Relaxed surfaces of PtCrO4 (I41md)

Miller indices refer to the conventional cell with roughly a = 6.4 Å, c = 6.2 Å. A slab's termination, or an adsorbate's site, needn't be the most stable one. Unless it was free, the lattice is the bulk crystal's, which may come from another functional.

A (100) slab (8 Cr, 32 O and 8 Pt atoms, net moment 16 μB), relaxed in r2SCAN:
48
Lattice="6.0855 0 0 0 6.3349 0 0 0 26.2775" pbc="T T F"
O 4.437 0 7.149
O 1.599 0 7.156
Cr 3.01 0 8.2
Pt 6.055 0 8.336
O 3.09 1.95 8.286
O 5.977 1.979 8.257
Pt 1.505 3.167 8.346
O 3.09 4.385 8.286
O 5.977 4.356 8.257
Cr 4.512 3.167 8.575
O 4.463 0 9.536
O 1.555 0 9.575
O 1.449 3.167 10.386
O 4.576 3.167 10.359
Cr 1.471 0 11.479
Pt 4.554 0 11.503
O 0.019 1.249 11.519
O 2.971 1.207 11.533
O 0.019 5.085 11.519
O 2.971 5.128 11.533
Pt 3.024 3.167 11.595
Cr 6.053 3.167 11.625
O 1.458 3.167 12.807
O 4.586 3.167 12.849
O 1.543 0 13.429
O 4.5 0 13.47
Cr 3.01 0 14.652
Pt 6.067 0 14.682
O 6.013 1.96 14.745
O 6.013 4.375 14.745
O 3.062 1.918 14.759
Pt 1.511 3.167 14.775
Cr 4.514 3.167 14.798
O 3.062 4.417 14.759
O 1.533 0 15.919
O 4.492 0 15.891
O 1.42 3.167 16.741
O 4.598 3.167 16.702
Cr 1.469 0 17.703
Pt 4.548 0 17.932
Pt 3.012 3.167 17.942
O 0.047 1.218 17.991
O 2.935 1.189 18.021
O 0.047 5.117 17.991
O 2.935 5.146 18.021
Cr 6.052 3.167 18.078
O 1.394 3.167 19.128
O 4.641 3.167 19.121

A (310) slab (12 Cr, 48 O and 12 Pt atoms, net moment 24 μB), relaxed in r2SCAN with the first 32 atoms held:
72
Lattice="6.0855 0 0 -3.0428 10.0164 0 0 0 26.8761" pbc="T T F"
O 1.538 9.622 11.147
O -1.592 9.635 11.186
Cr 1.467 3.005 11.328
Pt 4.554 3.005 11.328
O -1.505 6.404 11.51
O 1.451 6.391 11.471
O 0.016 1.821 11.723
O 2.972 1.861 11.71
Pt 3.033 0 12.33
Cr 6.032 0 12.33
O 3.059 8.195 12.937
O -0.071 8.156 12.95
O 1.538 3.612 13.15
O 4.493 3.625 13.189
Cr -1.575 7.011 13.332
Pt 1.512 7.011 13.332
O 1.451 0.381 13.474
O 4.58 0.395 13.514
O 3.059 5.828 13.726
O -0.071 5.867 13.713
Pt -0.01 4.007 14.333
Cr 2.989 4.007 14.333
O 3.059 2.185 14.94
O -0.071 2.146 14.954
O -1.505 7.619 15.153
O 1.451 7.632 15.192
Pt 1.512 1.002 15.335
Cr 4.51 1.002 15.335
O 1.538 4.401 15.517
O 4.493 4.388 15.478
O 0.016 9.834 15.73
O 2.972 9.874 15.716
O 1.635 1.903 7.238
O 4.379 1.939 7.229
Cr 3.01 1.787 8.222
Pt -0.021 2.085 8.376
O 3.066 0.064 8.71
O 2.882 9.996 8.652
O -1.44 5.636 9.203
O 1.402 5.582 9.216
Pt -1.575 8.946 9.212
O 1.596 2.417 9.513
O 4.427 2.449 9.455
Cr 1.477 9.003 9.472
O 0.051 7.817 9.614
O 2.932 7.791 9.552
Cr -0.027 5.934 10.232
Pt 3.029 5.988 10.333
O 0.017 4.177 10.932
O 2.975 4.16 11.013
Cr -0.03 8.012 16.315
Pt 3.005 8.015 16.35
O 0.046 6.223 17.026
O 2.919 6.198 17.119
O 4.61 1.628 17.182
O 1.414 1.663 17.2
Cr 1.463 4.969 17.198
Pt -1.534 5.054 17.393
O -1.518 8.359 17.549
O 1.437 8.437 17.488
O 0.053 3.94 17.84
O 2.949 3.949 17.838
Pt 3.012 2.036 18.336
Cr -0.03 2.028 18.529
O 2.905 0.221 19.091
O 0.089 0.251 19.076
Cr -1.539 8.87 19.256
O 1.387 2.479 19.438
Pt 1.505 9.143 19.44
O 4.646 2.429 19.45
O -0.166 8.11 19.947
O 3.167 8.108 19.93
